Relaxed point defects in Cu2HgGeTeSe3 (Cm)

Each is one defect in a periodic cell, named by the atoms that it adds and removes. Nearby atoms may have rearranged, and its site needn't be the most stable one. Unless it was free, the lattice is the bulk crystal's, which may come from another functional.

One Se vacancy (Cu12Ge6Hg6Se17Te6, charge -2), relaxed in r2SCAN+rVV10:
47
Lattice="4.0855 -8.2805 -5.6118 4.2225 -8.2805 5.6124 -8.308 -8.2805 -0.0006" pbc="T T T"
Se 1.995 -10.17 -4.464
Se -2.134 -14.472 -4.258
Ge 1.521 -16.516 -3.042
Ge -2.26 -12.476 -2.997
Hg 2.076 -12.472 -3.048
Ge 2.058 -8.27 -2.949
Te -4.036 -16.578 -1.634
Te 3.726 -16.559 -1.411
Se -4.067 -12.465 -1.384
Te -0.197 -12.521 -1.386
Se 4.25 -12.462 -1.437
Se 0.172 -8.317 -1.415
Te -0.204 -20.67 -1.312
Hg -0.717 -16.587 -1.299
Te -4.423 -8.297 -1.292
Te -0.221 -4.082 -1.304
Cu 4.13 -10.387 -0.2
Cu 4.132 -18.695 -0.077
Cu -4.169 -14.538 -0.139
Cu 4.13 -14.431 -0.06
Cu 0.06 -10.318 -0.101
Cu 0.081 -6.318 -0.118
Cu 0.109 -22.859 0.012
Cu -4.214 -10.513 -0.007
Cu -4.238 -6.099 0.023
Cu 0.095 -1.927 0.082
Cu -0.128 -18.669 0.252
Cu -0.115 -14.454 0.258
Se -2.042 -10.152 1.026
Se -2.024 -6.363 1.018
Se 6.244 -14.656 1.118
Se 2.124 -10.484 1.112
Se 2.118 -6.067 1.134
Se 2.057 -18.764 1.181
Se 2.06 -14.34 1.196
Se -2.229 -18.491 1.281
Se -2.205 -14.595 1.309
Se -6.181 -10.392 1.344
Ge 1.986 -12.37 2.644
Ge 2.01 -4.116 2.596
Ge -2.242 -16.552 2.724
Hg 6.263 -12.516 2.726
Hg -2.037 -12.19 2.674
Hg 1.955 -8.269 2.721
Hg 2.121 -16.553 2.802
Se 0.134 -12.433 4.22
Se -4.094 -16.563 4.255

One Te vacancy (Cu12Ge6Hg6Se18Te5, charge -2), relaxed in r2SCAN+rVV10:
47
Lattice="4.0855 -8.2805 -5.6118 4.2225 -8.2805 5.6124 -8.308 -8.2805 -0.0006" pbc="T T T"
Se 2.013 -10.143 -4.502
Se -2.115 -14.439 -4.27
Ge -2.202 -12.45 -3.011
Hg 1.999 -12.34 -3.037
Ge 2.324 -8.237 -2.887
Hg -2.01 -8.282 -2.843
Se -0.095 -16.585 -1.584
Se 4.259 -12.379 -1.508
Se 0.233 -8.302 -1.454
Te 3.929 -16.544 -1.379
Se -4.044 -12.476 -1.402
Te -0.184 -20.73 -1.322
Te -0.199 -12.445 -1.325
Te -4.323 -8.285 -1.291
Te -0.164 -4.114 -1.305
Hg -3.607 -16.589 -1.123
Cu 4.169 -18.722 -0.064
Cu 0.071 -18.46 -0.14
Cu 0.073 -14.716 -0.138
Cu 4.127 -14.326 -0.106
Cu 0.033 -10.242 -0.075
Cu 0.035 -6.355 -0.095
Cu 0.114 -22.883 0.033
Cu -4.229 -10.51 0.004
Cu -4.192 -6.086 0.03
Cu 4.362 -10.664 0.134
Cu 0.09 -1.952 0.063
Cu -3.982 -14.251 0.17
Se 6.223 -14.66 1.046
Se 2.168 -10.522 1.107
Se -2.067 -10.142 1.13
Se 2.147 -6.066 1.105
Se 2.102 -18.764 1.159
Se -1.912 -14.608 1.25
Se 2.095 -14.349 1.154
Se -2.036 -6.369 1.156
Se -1.914 -18.51 1.26
Se -6.2 -10.372 1.346
Ge 2.06 -12.426 2.633
Ge 2.064 -4.091 2.579
Ge -2.108 -16.555 2.689
Hg 6.281 -12.583 2.654
Hg -2.011 -12.28 2.725
Ge -2.246 -8.263 2.665
Hg 2.152 -8.277 2.675
Se -3.964 -16.577 4.237
Se 0.207 -12.433 4.204

One Cu vacancy (Cu11Ge6Hg6Se18Te6, charge -1), relaxed in r2SCAN+rVV10:
47
Lattice="4.0855 -8.2805 -5.6118 4.2225 -8.2805 5.6124 -8.308 -8.2805 -0.0006" pbc="T T T"
Se -2.192 -14.215 -4.46
Se 2.03 -10.173 -4.424
Hg -2.143 -16.412 -2.967
Ge -2.195 -12.4 -2.921
Hg 2.028 -12.388 -2.9
Ge 1.922 -8.252 -2.94
Se 0.06 -16.632 -1.385
Se 4.235 -12.451 -1.382
Se -4.065 -12.439 -1.383
Se 0.083 -8.306 -1.363
Te 3.95 -16.543 -1.298
Te -0.2 -12.436 -1.25
Te -4.373 -8.264 -1.284
Te 3.941 -8.285 -1.287
Te -0.191 -4.115 -1.288
Te -0.275 -20.908 -1.189
Cu 0.035 -18.653 -0.076
Cu 4.178 -18.741 -0.031
Cu 0.035 -14.663 -0.01
Cu -4.136 -14.385 0.03
Cu -4.138 -10.466 -0.022
Cu 4.184 -10.484 -0.011
Cu 0.009 -10.249 0.045
Cu 0.019 -6.316 -0.02
Cu 0.038 -1.905 -0.032
Cu 4.244 -14.381 0.072
Cu -4.163 -6.087 0.075
Se 6.362 -14.709 1.133
Se 2.114 -18.766 1.201
Se -2.039 -18.494 1.18
Se -2.039 -14.673 1.211
Se 2.116 -14.3 1.193
Se -6.199 -10.472 1.215
Se 2.111 -10.474 1.216
Se -2.079 -10.212 1.23
Se -2.056 -6.383 1.204
Se 2.076 -6.007 1.211
Hg 6.253 -12.516 2.65
Ge -2.174 -16.603 2.684
Hg 2.096 -16.538 2.724
Ge 2.003 -12.396 2.689
Ge -2.163 -8.288 2.695
Ge 2.03 -4.093 2.711
Hg -2.149 -12.423 2.801
Hg 2.201 -8.239 2.783
Se 0.155 -12.443 4.234
Se -3.928 -16.481 4.279

One Hg vacancy (Cu12Ge6Hg5Se18Te6, charge -2), loosely relaxed in r2SCAN+rVV10:
47
Lattice="4.0855 -8.2805 -5.6118 4.2225 -8.2805 5.6124 -8.308 -8.2805 -0.0006" pbc="T T T"
Se 2.022 -10.158 -4.393
Se -2.157 -14.441 -4.209
Ge -2.245 -12.436 -2.972
Ge 1.84 -16.553 -2.854
Hg 2.055 -12.401 -2.872
Ge 2.032 -8.259 -2.859
Te -4.075 -16.553 -1.567
Se -0.111 -16.573 -1.537
Se 4.282 -12.454 -1.383
Se -4.056 -12.412 -1.351
Se 0.12 -8.294 -1.363
Te -0.221 -20.728 -1.275
Te 3.95 -16.574 -1.299
Te -0.234 -12.408 -1.292
Te -4.374 -8.28 -1.252
Te -0.212 -4.12 -1.274
Cu 0.002 -18.454 -0.083
Cu 0.029 -14.681 -0.101
Cu -4.112 -14.483 -0.096
Cu 4.213 -10.368 -0.126
Cu 4.177 -18.762 0.004
Cu 4.164 -14.396 0.026
Cu 0.015 -10.244 0.041
Cu 0.012 -6.32 0.003
Cu 0.099 -22.881 0.054
Cu -4.23 -10.48 0.071
Cu -4.24 -6.11 0.118
Cu 0.077 -1.972 0.095
Se 2.158 -10.492 1.148
Se 2.131 -6.07 1.146
Se 2.069 -18.771 1.178
Se -2.058 -18.447 1.197
Se -2.035 -14.652 1.183
Se 6.261 -14.653 1.204
Se 2.059 -14.32 1.195
Se -2.087 -10.158 1.217
Se -2.072 -6.383 1.219
Se -6.217 -10.408 1.378
Ge 2.027 -4.127 2.62
Hg -2.028 -20.689 2.726
Hg 2.111 -16.551 2.748
Ge -2.152 -16.546 2.695
Hg -2.05 -12.404 2.723
Ge 1.998 -12.393 2.677
Hg 2.12 -8.26 2.704
Se -3.991 -16.584 4.271
Se 0.155 -12.468 4.271

One Ge vacancy (Cu12Ge5Hg6Se18Te6, charge -4), loosely relaxed in r2SCAN+rVV10:
47
Lattice="4.0855 -8.2805 -5.6118 4.2225 -8.2805 5.6124 -8.308 -8.2805 -0.0006" pbc="T T T"
Se -2.093 -14.329 -4.389
Se 2.017 -10.213 -4.359
Hg 2.004 -12.654 -3.093
Ge -2.193 -12.412 -2.92
Ge 1.909 -8.266 -2.94
Hg -1.852 -16.535 -2.632
Te 3.679 -16.589 -1.418
Se 0.354 -16.533 -1.395
Se -4.079 -12.462 -1.394
Se 4.221 -12.482 -1.367
Te -0.173 -20.688 -1.276
Te -0.175 -12.4 -1.284
Te -4.36 -8.315 -1.263
Se 0.091 -8.306 -1.343
Te 3.955 -8.269 -1.332
Te -0.203 -4.154 -1.274
Cu 4.22 -18.658 -0.078
Cu 0.079 -22.881 0.001
Cu 0.052 -18.433 -0.04
Cu -0.032 -14.65 -0.032
Cu 4.146 -14.537 -0.042
Cu -4.158 -14.394 0.04
Cu -4.043 -10.522 0.034
Cu 4.152 -10.481 -0.042
Cu -0.052 -6.342 0.05
Cu -4.051 -6.104 0.017
Cu -0.087 -10.253 0.095
Cu 0.027 -1.983 0.074
Se 2.147 -18.79 1.183
Se -2.055 -18.432 1.166
Se -2.069 -14.608 1.248
Se 6.27 -14.641 1.168
Se 2.074 -14.303 1.199
Se -6.179 -10.511 1.238
Se 2.094 -10.486 1.213
Se -2.073 -6.557 1.237
Se 2.07 -6.067 1.241
Se -2.109 -9.99 1.263
Hg -2.039 -12.168 2.529
Ge -2.127 -16.544 2.684
Hg 2.115 -16.549 2.717
Ge 1.986 -12.395 2.694
Hg 6.239 -12.383 2.68
Ge 2 -4.141 2.714
Hg 1.968 -8.274 3.008
Se 0.132 -12.432 4.227
Se -3.959 -16.601 4.269

One Ge vacancy (Cu12Ge5Hg6Se18Te6, charge -2), loosely relaxed in r2SCAN+rVV10:
47
Lattice="4.0855 -8.2805 -5.6118 4.2225 -8.2805 5.6124 -8.308 -8.2805 -0.0006" pbc="T T T"
Se -2.102 -14.341 -4.358
Se 2.012 -10.161 -4.427
Hg 1.974 -12.588 -3.145
Ge -2.192 -12.409 -2.901
Ge 1.882 -8.243 -2.95
Hg -1.825 -16.507 -2.607
Se 0.419 -16.6 -1.396
Te 3.643 -16.527 -1.402
Se -4.079 -12.453 -1.378
Se 4.188 -12.431 -1.422
Te 3.96 -8.267 -1.366
Te -0.174 -20.702 -1.281
Te -0.16 -12.461 -1.279
Se 0.093 -8.333 -1.319
Te -0.186 -4.147 -1.258
Te -4.389 -8.304 -1.221
Cu 4.211 -18.631 -0.128
Cu 4.154 -14.426 -0.053
Cu 0.074 -22.902 -0.003
Cu 0.071 -18.47 -0.018
Cu 0.019 -14.736 -0.036
Cu -4.142 -14.405 0.024
Cu 4.166 -10.467 -0.04
Cu -0.059 -6.352 0.049
Cu -4.07 -10.526 0.072
Cu -0.093 -10.315 0.098
Cu -4.049 -6.095 0.074
Cu 0.066 -1.944 0.05
Se 6.25 -14.619 1.131
Se 2.145 -18.791 1.214
Se -2.045 -18.423 1.16
Se -2.04 -14.646 1.217
Se 2.087 -14.31 1.237
Se 2.101 -10.496 1.194
Se 2.077 -6.054 1.217
Se -6.176 -10.476 1.275
Se -2.073 -10.046 1.301
Se -2.041 -6.549 1.289
Hg -2.039 -12.26 2.533
Ge -2.161 -16.551 2.692
Ge 1.998 -12.386 2.711
Hg 6.229 -12.36 2.682
Ge 1.999 -4.143 2.708
Hg 2.101 -16.553 2.775
Hg 1.911 -8.285 2.885
Se -4.035 -16.587 4.224
Se 0.141 -12.443 4.25

One Ge vacancy (Cu12Ge5Hg6Se18Te6, charge -3, atomic moments summing to 0.8 μB), loosely relaxed in r2SCAN+rVV10:
47
Lattice="4.0855 -8.2805 -5.6118 4.2225 -8.2805 5.6124 -8.308 -8.2805 -0.0006" pbc="T T T"
Se -2.094 -14.338 -4.376
Se 2.009 -10.185 -4.403
Hg 1.981 -12.622 -3.118
Ge -2.189 -12.417 -2.909
Ge 1.896 -8.256 -2.945
Hg -1.826 -16.519 -2.613
Se 0.395 -16.561 -1.377
Te 3.674 -16.55 -1.392
Se -4.08 -12.456 -1.391
Se 4.201 -12.445 -1.403
Te 3.962 -8.263 -1.353
Te -0.176 -20.696 -1.278
Te -0.169 -12.432 -1.282
Se 0.092 -8.317 -1.331
Te -0.191 -4.153 -1.265
Te -4.381 -8.315 -1.247
Cu 4.216 -18.661 -0.119
Cu 0.083 -22.891 -0.003
Cu 0.066 -18.458 -0.025
Cu -0.006 -14.686 -0.019
Cu 4.15 -14.456 -0.042
Cu -4.154 -14.396 0.034
Cu 4.152 -10.467 -0.044
Cu -0.06 -6.347 0.049
Cu -4.048 -6.107 0.04
Cu -4.052 -10.526 0.059
Cu -0.1 -10.28 0.09
Cu 0.051 -1.971 0.07
Se 6.261 -14.634 1.142
Se 2.148 -18.796 1.202
Se -2.051 -18.425 1.155
Se -2.057 -14.632 1.236
Se 2.08 -14.301 1.228
Se 2.092 -10.487 1.199
Se 2.069 -6.063 1.227
Se -6.172 -10.494 1.261
Se -2.088 -10.008 1.296
Se -2.059 -6.554 1.268
Hg -2.047 -12.217 2.523
Ge -2.154 -16.553 2.689
Hg 2.108 -16.551 2.748
Ge 2.001 -12.384 2.704
Hg 6.231 -12.368 2.672
Ge 2.002 -4.146 2.71
Hg 1.944 -8.281 2.932
Se 0.137 -12.45 4.227
Se -4.006 -16.599 4.25

One interstitial Se atom (Cu12Ge6Hg6Se19Te6, charge -2), loosely relaxed in r2SCAN+rVV10:
49
Lattice="4.0855 -8.2805 -5.6118 4.2225 -8.2805 5.6124 -8.308 -8.2805 -0.0006" pbc="T T T"
Se -2.255 -14.343 -4.296
Se 2.283 -10.296 -4.048
Hg 0.792 -12.757 -3.796
Se 3.121 -13.843 -3.044
Ge 2.046 -8.267 -2.873
Hg -1.791 -16.567 -2.778
Ge -2.344 -12.413 -2.775
Te -4.402 -8.248 -1.36
Te -0.004 -20.72 -1.278
Se 0.362 -16.599 -1.317
Se -4.197 -12.433 -1.278
Te 4.092 -8.274 -1.307
Se 0.219 -8.122 -1.318
Se 4.391 -12.511 -1.25
Te -0.256 -12.383 -1.231
Te -0.209 -4.054 -1.236
Te 4.127 -16.742 -0.88
Cu -4.478 -5.888 -0.166
Cu 0.046 -22.937 -0.066
Cu 0.126 -14.598 -0.057
Cu -4.075 -14.424 0.022
Cu 4.16 -10.457 -0.046
Cu -4.101 -10.408 -0.041
Cu 0.087 -10.133 -0.048
Cu 0.14 -18.559 0.055
Cu 0.093 -1.915 0.123
Cu 4.285 -14.443 0.159
Cu 4.434 -18.935 0.326
Cu -0.059 -6.089 0.301
Se -2.378 -6.876 0.505
Se -2.048 -18.578 1.113
Se -1.974 -14.798 1.137
Se -2.012 -10.261 1.111
Se 2.142 -14.268 1.225
Se 2.134 -10.458 1.207
Se 2.158 -18.797 1.34
Se 6.38 -14.653 1.263
Se -6.117 -10.504 1.262
Se 2.238 -6.07 1.277
Hg -2.108 -12.477 2.356
Ge -2.176 -16.686 2.623
Ge 2.01 -12.36 2.714
Hg 6.21 -12.437 2.705
Ge -1.789 -8.218 2.66
Hg 2.213 -16.482 2.79
Ge -6.14 -12.419 2.771
Hg 2.01 -8.26 2.86
Se 0.05 -12.257 4.083
Se -3.975 -16.626 4.241

One interstitial Se atom (Cu12Ge6Hg6Se19Te6, charge -1, atomic moments summing to 0.7 μB), loosely relaxed in r2SCAN+rVV10:
49
Lattice="4.0855 -8.2805 -5.6118 4.2225 -8.2805 5.6124 -8.308 -8.2805 -0.0006" pbc="T T T"
Se -2.247 -14.324 -4.296
Se 2.251 -10.181 -4.224
Hg 0.892 -12.638 -3.767
Se 3.15 -13.814 -3.011
Ge 2.014 -8.257 -2.879
Hg -1.948 -16.583 -2.811
Ge -2.32 -12.393 -2.793
Se 0.243 -16.592 -1.356
Te -0.038 -20.702 -1.257
Se -4.169 -12.408 -1.303
Te -4.394 -8.274 -1.328
Te 4.037 -8.266 -1.269
Se 0.2 -8.14 -1.326
Se 4.399 -12.508 -1.235
Te -0.259 -12.368 -1.232
Te -0.203 -4.093 -1.234
Te 4.061 -16.755 -1.035
Cu 0.12 -14.591 -0.076
Cu 0.032 -22.919 -0.045
Cu -4.034 -14.381 0.012
Cu 4.167 -10.458 -0.023
Cu -4.056 -10.426 0.014
Cu 0.072 -10.141 -0.035
Cu -4.385 -5.97 -0.023
Cu 0.134 -1.914 0.036
Cu 0.112 -18.529 0.052
Cu 4.26 -14.501 0.124
Cu 4.378 -18.936 0.239
Cu 0.009 -6.09 0.341
Se -2.273 -6.943 0.581
Se -2.05 -18.535 1.138
Se -1.953 -14.756 1.146
Se 2.13 -14.303 1.209
Se -6.117 -10.512 1.241
Se 2.126 -10.494 1.2
Se -1.987 -10.286 1.195
Se 2.148 -18.785 1.303
Se 6.347 -14.643 1.253
Se 2.277 -6.045 1.277
Hg -2.064 -12.498 2.503
Ge -2.151 -16.64 2.634
Ge 2.037 -12.399 2.7
Hg 6.214 -12.427 2.71
Ge -1.952 -8.271 2.68
Hg 2.195 -16.508 2.789
Ge -6.147 -12.406 2.771
Hg 2.052 -8.276 2.796
Se 0.116 -12.379 4.139
Se -3.967 -16.585 4.217

One interstitial Te atom (Cu12Ge6Hg6Se18Te7, charge -2), loosely relaxed in r2SCAN+rVV10:
49
Lattice="4.0855 -8.2805 -5.6118 4.2225 -8.2805 5.6124 -8.308 -8.2805 -0.0006" pbc="T T T"
Se -2.27 -14.343 -4.282
Se 2.277 -10.305 -3.992
Hg 0.661 -12.749 -3.827
Te 3.094 -13.838 -2.984
Ge 2.05 -8.25 -2.866
Hg -1.804 -16.567 -2.767
Ge -2.389 -12.399 -2.771
Te 0.021 -20.73 -1.263
Se 0.345 -16.614 -1.306
Se -4.247 -12.432 -1.292
Te -4.431 -8.27 -1.35
Se 0.204 -8.164 -1.325
Te 4.092 -8.23 -1.279
Te -0.334 -12.404 -1.204
Te -0.226 -4.058 -1.232
Se 4.491 -12.406 -1.13
Te 4.129 -16.741 -0.841
Cu -4.518 -5.925 -0.192
Cu 0.127 -14.611 -0.05
Cu 0.031 -22.937 -0.039
Cu -4.044 -14.378 0.049
Cu -4.149 -10.434 -0.03
Cu 4.139 -10.367 0.044
Cu 0.063 -10.166 -0.036
Cu 0.135 -18.571 0.055
Cu 0.047 -1.924 0.138
Cu 4.247 -14.411 0.159
Cu 0.007 -6.162 0.168
Cu 4.456 -18.927 0.318
Se -2.378 -6.884 0.475
Se -2.041 -18.537 1.14
Se -2.052 -10.289 1.1
Se -1.96 -14.802 1.162
Se 2.122 -14.253 1.242
Se 2.096 -10.439 1.233
Se 2.146 -18.79 1.341
Se 6.352 -14.646 1.265
Se -6.152 -10.502 1.277
Se 2.267 -6.053 1.277
Hg -2.113 -12.482 2.369
Ge -2.197 -16.677 2.658
Hg 6.159 -12.42 2.679
Ge 1.992 -12.347 2.728
Ge -1.814 -8.285 2.663
Hg 2.181 -16.472 2.791
Ge -6.12 -12.4 2.801
Hg 1.982 -8.212 2.867
Se 0.036 -12.255 4.094
Se -4.002 -16.625 4.264

One interstitial Te atom (Cu12Ge6Hg6Se18Te7, charge -1, atomic moments summing to 0.7 μB), loosely relaxed in r2SCAN+rVV10:
49
Lattice="4.0855 -8.2805 -5.6118 4.2225 -8.2805 5.6124 -8.308 -8.2805 -0.0006" pbc="T T T"
Se -2.255 -14.328 -4.294
Se 2.266 -10.228 -4.099
Hg 0.739 -12.687 -3.785
Te 3.116 -13.832 -2.961
Ge 2.024 -8.234 -2.879
Hg -1.943 -16.581 -2.794
Ge -2.374 -12.394 -2.78
Se 0.234 -16.599 -1.334
Se -4.225 -12.403 -1.3
Te -4.424 -8.282 -1.325
Se 0.189 -8.171 -1.344
Te -0.005 -20.707 -1.248
Te -0.338 -12.383 -1.197
Te 4.034 -8.218 -1.248
Te -0.22 -4.074 -1.221
Se 4.485 -12.393 -1.124
Te 4.067 -16.792 -0.979
Cu 0.114 -14.601 -0.061
Cu -4.424 -5.971 -0.083
Cu 0.021 -22.92 -0.033
Cu -4.095 -10.433 0.023
Cu 0.06 -10.156 -0.03
Cu 0.122 -18.537 0.065
Cu 4.227 -14.482 0.074
Cu -4.045 -14.346 0.052
Cu 4.151 -10.359 0.065
Cu 0.09 -1.906 0.091
Cu 0.041 -6.172 0.192
Cu 4.429 -18.939 0.283
Se -2.296 -6.964 0.515
Se -2.036 -18.513 1.164
Se -1.961 -14.768 1.161
Se 6.318 -14.642 1.233
Se 2.122 -14.282 1.215
Se 2.096 -10.463 1.224
Se -2.013 -10.286 1.183
Se 2.155 -18.793 1.315
Se -6.138 -10.512 1.265
Se 2.275 -6.037 1.286
Hg -2.073 -12.495 2.474
Ge -2.179 -16.638 2.659
Ge 2.02 -12.381 2.707
Hg 6.161 -12.424 2.693
Ge -1.963 -8.292 2.689
Hg 2.16 -16.492 2.783
Ge -6.132 -12.393 2.8
Hg 2.024 -8.238 2.829
Se 0.1 -12.345 4.134
Se -3.992 -16.598 4.245

One interstitial Hg atom (Cu12Ge6Hg7Se18Te6, charge +2), loosely relaxed in r2SCAN+rVV10:
49
Lattice="4.0855 -8.2805 -5.6118 4.2225 -8.2805 5.6124 -8.308 -8.2805 -0.0006" pbc="T T T"
Se 1.937 -9.805 -4.618
Se -2.223 -14.339 -4.371
Hg 0.696 -12.674 -3.814
Hg 3.144 -11.302 -3.008
Hg -2.16 -16.564 -2.874
Ge 1.841 -8.022 -2.907
Ge -2.443 -12.438 -2.843
Se 0.042 -16.614 -1.376
Se 0.024 -8.28 -1.381
Te 3.853 -16.718 -1.266
Se 4.394 -12.602 -1.286
Se -4.269 -12.51 -1.336
Te -0.32 -12.401 -1.287
Te -4.44 -8.349 -1.273
Te 3.868 -8.316 -1.296
Te -0.102 -20.694 -1.25
Te -0.314 -4.14 -1.204
Cu 0.011 -14.61 -0.093
Cu -0.02 -22.904 -0.043
Cu 0.01 -18.522 0.047
Cu -4.164 -14.448 0.041
Cu -4.114 -10.534 -0.027
Cu 4.173 -10.538 -0.034
Cu 0.063 -10.236 -0.015
Cu 0.117 -6.328 -0.025
Cu -4.224 -6.183 0.02
Cu 4.076 -18.976 0.057
Cu 4.114 -14.579 0.096
Cu 0.108 -1.961 0.052
Se -2.055 -14.671 1.133
Se -2.048 -10.216 1.137
Se -1.989 -6.546 1.108
Se -2.095 -18.403 1.166
Se 6.232 -14.453 1.185
Se 2.03 -14.319 1.185
Se -6.153 -10.562 1.243
Se 2.109 -10.545 1.183
Se 2.03 -18.8 1.294
Se 2.107 -6.124 1.259
Hg -2.114 -12.436 2.571
Ge -2.192 -16.529 2.674
Hg 2.017 -16.479 2.742
Ge -6.146 -12.498 2.715
Ge 1.96 -12.43 2.686
Hg 6.081 -12.235 2.743
Ge -2.22 -8.361 2.683
Hg 2.033 -8.358 2.77
Se -4.024 -16.59 4.231
Se 0.066 -12.541 4.16

One interstitial Hg atom (Cu12Ge6Hg7Se18Te6, charge +1, atomic moments summing to 0.7 μB), loosely relaxed in r2SCAN+rVV10:
49
Lattice="4.0855 -8.2805 -5.6118 4.2225 -8.2805 5.6124 -8.308 -8.2805 -0.0006" pbc="T T T"
Se 1.884 -9.697 -4.652
Se -2.237 -14.328 -4.369
Hg 0.653 -12.579 -3.837
Hg 3.144 -11.508 -3.221
Hg -2.109 -16.552 -2.866
Ge 1.872 -8.024 -2.905
Ge -2.425 -12.434 -2.816
Se 0.082 -16.64 -1.384
Se 0.065 -8.26 -1.353
Te 3.887 -16.69 -1.271
Se 4.408 -12.579 -1.281
Se -4.278 -12.501 -1.334
Te -4.419 -8.331 -1.277
Te 3.9 -8.316 -1.313
Te -0.074 -20.72 -1.247
Te -0.357 -12.429 -1.22
Te -0.317 -4.131 -1.201
Cu 0.039 -14.654 -0.083
Cu 4.14 -10.534 -0.073
Cu -0.051 -22.929 -0.016
Cu 4.012 -18.948 0.012
Cu 0.009 -18.542 0.042
Cu -4.187 -14.452 0.033
Cu -4.121 -10.52 -0.032
Cu 0.074 -10.237 -0.023
Cu 0.057 -6.312 0.031
Cu -4.228 -6.17 0.037
Cu 4.129 -14.538 0.08
Cu 0.047 -1.956 0.129
Se -2.108 -18.394 1.141
Se -2.063 -14.714 1.116
Se -2.044 -10.25 1.129
Se 6.226 -14.427 1.23
Se 2.044 -14.328 1.19
Se -6.154 -10.556 1.245
Se 2.112 -10.542 1.185
Se -2.025 -6.567 1.172
Se 2.01 -18.785 1.317
Se 2.09 -6.106 1.263
Hg -2.101 -12.474 2.529
Ge -2.184 -16.54 2.675
Ge -6.136 -12.486 2.74
Ge 1.959 -12.431 2.688
Hg 6.064 -12.196 2.737
Ge -2.175 -8.4 2.669
Hg 2.071 -16.477 2.779
Hg 2.073 -8.347 2.765
Se 0.055 -12.542 4.146
Se -4.004 -16.611 4.25

One interstitial Ge atom (Cu12Ge7Hg6Se18Te6, charge +2), loosely relaxed in r2SCAN+rVV10:
49
Lattice="4.0855 -8.2805 -5.6118 4.2225 -8.2805 5.6124 -8.308 -8.2805 -0.0006" pbc="T T T"
Se -2.099 -14.284 -4.381
Se 2.035 -10.157 -4.393
Hg -2.274 -16.848 -3.127
Ge -2.22 -12.247 -3.014
Hg 2.053 -12.422 -2.927
Ge 1.856 -8.236 -2.948
Se 0.056 -16.544 -1.435
Se -4.075 -12.443 -1.421
Se 4.237 -12.441 -1.383
Se 0.034 -8.261 -1.394
Te 3.93 -16.527 -1.261
Ge -2.105 -14.633 -1.275
Te -0.198 -12.25 -1.294
Te 3.874 -8.369 -1.275
Te -0.226 -4.13 -1.265
Te -0.244 -20.67 -1.215
Te -4.365 -8.304 -1.242
Cu 0.099 -22.867 0.015
Cu 4.254 -18.725 -0.043
Cu 0.032 -18.437 0.014
Cu -0.001 -14.539 0.033
Cu 4.195 -14.361 0.032
Cu -4.017 -10.514 -0.03
Cu 0.043 -6.317 -0.033
Cu -4.134 -6.123 0.03
Cu 0.008 -1.966 0.03
Cu -4.137 -14.443 0.137
Cu 4.213 -10.541 0.056
Cu 0.076 -10.106 0.092
Se 2.152 -18.668 1.103
Se -6.15 -10.69 1.078
Se -2.033 -18.428 1.201
Se 6.292 -14.64 1.169
Se 2.094 -14.274 1.178
Se 2.131 -10.493 1.228
Se -2.025 -10.104 1.213
Se -2.028 -6.327 1.168
Se 2.074 -6.11 1.236
Se -2.033 -14.525 1.471
Hg 2.036 -16.475 2.696
Ge 2.001 -12.403 2.694
Hg 6.168 -12.419 2.662
Ge -2.132 -8.188 2.678
Ge 2.008 -4.204 2.712
Ge -2.161 -16.598 2.758
Hg 2.117 -8.314 2.799
Hg -2.035 -12.084 2.955
Se -3.993 -16.57 4.3
Se 0.194 -12.445 4.284

One interstitial Ge atom (Cu12Ge7Hg6Se18Te6, charge +1, atomic moments summing to 0.7 μB), relaxed in r2SCAN+rVV10:
49
Lattice="4.0855 -8.2805 -5.6118 4.2225 -8.2805 5.6124 -8.308 -8.2805 -0.0006" pbc="T T T"
Se -2.137 -14.309 -4.399
Se 2.016 -10.16 -4.389
Hg -2.271 -16.812 -3.165
Ge -2.201 -12.228 -3.047
Hg 2.047 -12.42 -2.925
Ge 1.865 -8.24 -2.932
Se 0.085 -16.555 -1.414
Se -4.06 -12.434 -1.407
Se 4.24 -12.444 -1.382
Se 0.033 -8.263 -1.383
Te 3.979 -16.513 -1.295
Ge -2.073 -14.645 -1.312
Te -0.188 -12.267 -1.262
Te 3.853 -8.377 -1.252
Te -0.208 -4.136 -1.264
Te -0.232 -20.682 -1.226
Te -4.347 -8.302 -1.235
Cu 0.055 -22.879 -0.001
Cu 4.226 -18.692 -0.037
Cu -0.014 -18.459 0.007
Cu 0.016 -14.552 0.038
Cu 4.189 -14.366 0.026
Cu -4.04 -10.51 -0.018
Cu 0.034 -6.325 -0.019
Cu -4.15 -6.121 0.045
Cu -0.001 -1.98 0.043
Cu -4.118 -14.436 0.092
Cu 4.203 -10.547 0.06
Cu 0.051 -10.112 0.099
Se 2.114 -18.596 1.082
Se -6.17 -10.707 1.091
Se -2.057 -18.43 1.215
Se 6.272 -14.634 1.187
Se 2.098 -14.26 1.187
Se 2.114 -10.501 1.23
Se -2.044 -10.104 1.23
Se -2.039 -6.337 1.181
Se 2.088 -6.102 1.21
Se -2.035 -14.517 1.454
Hg 2.046 -16.46 2.686
Ge 2.012 -12.396 2.71
Hg 6.207 -12.41 2.676
Ge -2.115 -8.194 2.698
Ge 2.015 -4.215 2.712
Ge -2.15 -16.588 2.77
Hg 2.162 -8.294 2.755
Hg -2.009 -12.13 2.92
Se -3.991 -16.586 4.315
Se 0.207 -12.431 4.312
